Relaxed structures: Fm-3m Ag(110) on R-3m KTbS2(10-14)

3 cells of Ag(110) on 1 of KTbS2(10-14), with [001] along [1-210]; the film is strained by −0.2% and −1.1% in the plane and +0.9% along its normal. The learned potential PET-MAD placed the film on the substrate, for up to three pairs of terminations. DFT then relaxed up to 6 Å on each side of the interface, with the rest of the substrate held and the rest of the film rigid, and the same atoms of each slab alone.

The interface (Ag24K7S14Tb7), relaxed in r2SCAN+rVV10:
52
Lattice="4.0382 0 0 0 8.6423 0 0 0 44.8" pbc="T T F"
K 0.005 5.933 7.258
S 2.022 8.427 7.252
Tb 0 1.52 7.633
S 2.021 3.438 7.602
S 0 1.644 10.276
Tb 2.018 3.558 10.349
K 2.021 7.818 10.35
S 4.038 5.407 10.529
S 2.019 3.533 13.124
K 0 1.095 13.302
Tb 0 5.416 13.302
S 2.019 7.299 13.48
S 0 5.42 16.068
K 2.019 2.982 16.246
Tb 2.019 7.303 16.246
S 0 0.543 16.424
S 2.019 7.307 19.013
Tb 0 0.547 19.191
K 0 4.868 19.191
S 2.019 2.43 19.369
S 0.002 0.545 21.949
Tb 2.021 2.431 22.125
K 2.022 6.751 22.124
S 0.003 4.312 22.329
S 2.023 2.436 24.853
K 0.005 0.032 25.095
Tb 0.003 4.33 25.076
S 2.023 6.189 25.186
Ag 2.023 2.297 27.44
Ag 2.023 5.211 27.558
Ag 2.023 8.041 27.635
Ag 0.004 3.74 28.818
Ag 0.004 0.878 28.867
Ag 0.004 6.615 28.961
Ag 2.023 2.304 30.311
Ag 2.023 5.167 30.367
Ag 2.023 8.066 30.409
Ag 0.004 0.874 31.814
Ag 0.004 3.726 31.806
Ag 0.004 6.612 31.842
Ag 2.024 2.297 33.271
Ag 2.024 5.177 33.271
Ag 2.024 8.058 33.271
Ag 0.003 0.859 34.708
Ag 0.003 3.74 34.708
Ag 0.003 6.62 34.708
Ag 2.021 2.297 36.21
Ag 2.021 5.178 36.21
Ag 2.021 8.059 36.21
Ag 0 0.857 37.556
Ag 0 3.737 37.556
Ag 0 6.618 37.556

The strained slab of Fm-3m Ag(110) alone (Ag24), relaxed in r2SCAN+rVV10:
24
Lattice="4.0382 0 0 0 8.6423 0 0 0 23.04" pbc="T T F"
Ag 2.027 2.298 6.516
Ag 2.027 5.179 6.516
Ag 2.027 8.059 6.516
Ag 0.008 0.858 7.851
Ag 0.008 3.738 7.851
Ag 0.008 6.619 7.851
Ag 2.027 2.298 9.338
Ag 2.027 5.179 9.338
Ag 2.027 8.059 9.338
Ag 0.009 0.857 10.775
Ag 0.009 3.737 10.775
Ag 0.009 6.618 10.775
Ag 2.028 2.297 12.248
Ag 2.028 5.178 12.248
Ag 2.028 8.058 12.248
Ag 0.008 0.859 13.685
Ag 0.008 3.74 13.685
Ag 0.008 6.62 13.685
Ag 2.025 2.297 15.188
Ag 2.025 5.178 15.188
Ag 2.025 8.059 15.188
Ag 0.004 0.857 16.533
Ag 0.004 3.737 16.533
Ag 0.004 6.618 16.533
